Relaxed surfaces of NiTiO3 (R-3)

Miller indices refer to the conventional cell with roughly a = 5.0 Å, c = 13.8 Å. A slab's termination, or an adsorbate's site, needn't be the most stable one. Unless it was free, the lattice is the bulk crystal's, which may come from another functional.

A (0001) slab (4 Ni, 12 O and 4 Ti atoms), relaxed in r2SCAN:
20
Lattice="5.0233 0 0 -2.5117 4.3503 0 0 0 23.4106" pbc="T T F"
Ni 0 2.9 7.875
O 3.451 0.073 8.332
O 0.85 1.325 8.332
O 3.235 2.952 8.332
Ti 2.512 1.45 9.145
Ti 0 0 9.665
O 1.675 0.133 10.521
O 4.071 1.384 10.521
O 1.789 2.833 10.521
Ni 0 2.9 11.488
Ni 2.512 1.45 11.923
O 0.723 1.517 12.889
O -1.559 2.966 12.889
O 0.837 4.218 12.889
Ti 0 0 13.746
Ti 0 2.9 14.265
O -0.723 1.398 15.078
O 1.662 3.025 15.078
O -0.939 4.277 15.078
Ni 2.512 1.45 15.536

A (0001) slab with OH added as an adsorbate (1 H, 4 Ni, 13 O and 4 Ti atoms, net moment 1 μB), relaxed in r2SCAN with the first 11 atoms held:
22
Lattice="5.0233 0 0 -2.5117 4.3503 0 0 0 23.4106" pbc="T T F"
Ni 0 2.9 6.625
O 3.451 0.073 7.082
O 0.85 1.325 7.082
O 3.235 2.952 7.082
Ti 2.512 1.45 7.895
Ti 0 0 8.415
O 1.675 0.133 9.271
O 4.071 1.384 9.271
O 1.789 2.833 9.271
Ni 0 2.9 10.238
Ni 2.512 1.45 10.673
O 0.712 1.516 11.628
O -1.557 2.976 11.632
O 0.842 4.208 11.631
Ti 0.003 0.006 12.492
Ti -0.004 2.91 13.012
O -0.783 1.403 13.788
O 1.679 2.973 13.794
O -0.905 4.326 13.79
Ni 2.522 1.47 14.51
O 2.4 1.294 16.267
H 2.814 2.016 16.759

A (0001) slab with OH added as an adsorbate (1 H, 4 Ni, 13 O and 4 Ti atoms, net moment 1 μB), relaxed in r2SCAN with the first 11 atoms held:
22
Lattice="5.0233 0 0 -2.5117 4.3503 0 0 0 23.4106" pbc="T T F"
Ni 0 2.9 6.625
O 3.451 0.073 7.082
O 0.85 1.325 7.082
O 3.235 2.952 7.082
Ti 2.512 1.45 7.895
Ti 0 0 8.415
O 1.675 0.133 9.271
O 4.071 1.384 9.271
O 1.789 2.833 9.271
Ni 0 2.9 10.238
Ni 2.512 1.45 10.673
O 0.707 1.515 11.623
O -1.55 2.975 11.622
O 0.837 4.212 11.638
Ti -2.501 4.344 12.477
Ti 0.013 2.91 13.019
O -0.767 1.412 13.794
O 1.717 2.905 13.764
O -0.927 4.327 13.782
Ni 2.546 1.403 14.536
H 4.028 0.35 15.923
O 3.105 0.63 16

A (0001) slab (4 Ni, 12 O and 4 Ti atoms), relaxed in HSE06+D4 with the first 11 atoms held:
20
Lattice="5.0233 0 0 -2.5117 4.3503 0 0 0 23.4106" pbc="T T F"
Ni 0 2.9 6.625
O 3.451 0.073 7.082
O 0.85 1.325 7.082
O 3.235 2.952 7.082
Ti 2.512 1.45 7.895
Ti 0 0 8.415
O 1.675 0.133 9.271
O 4.071 1.384 9.271
O 1.789 2.833 9.271
Ni 0 2.9 10.238
Ni 2.512 1.45 10.673
O 0.711 1.511 11.648
O -1.559 2.979 11.648
O 0.848 4.211 11.648
Ti 0 0 12.498
Ti 0 2.9 12.996
O -0.709 1.405 13.807
O 1.649 3.034 13.807
O -0.94 4.262 13.807
Ni 2.512 1.45 14.255

A (0001) slab with OH added as an adsorbate (1 H, 4 Ni, 13 O and 4 Ti atoms, net moment 1 μB), relaxed in HSE06+D4 with the first 11 atoms held:
22
Lattice="5.0233 0 0 -2.5117 4.3503 0 0 0 23.4106" pbc="T T F"
Ni 0 2.9 6.625
O 3.451 0.073 7.082
O 0.85 1.325 7.082
O 3.235 2.952 7.082
Ti 2.512 1.45 7.895
Ti 0 0 8.415
O 1.675 0.133 9.271
O 4.071 1.384 9.271
O 1.789 2.833 9.271
Ni 0 2.9 10.238
Ni 2.512 1.45 10.673
O 0.698 1.51 11.64
O -1.555 2.991 11.642
O 0.853 4.2 11.643
Ti 0.003 0.005 12.489
Ti -0.003 2.909 12.997
O -0.782 1.412 13.769
O 1.673 2.971 13.774
O -0.903 4.319 13.769
Ni 2.518 1.466 14.482
O 2.41 1.31 16.23
H 2.815 2.033 16.721
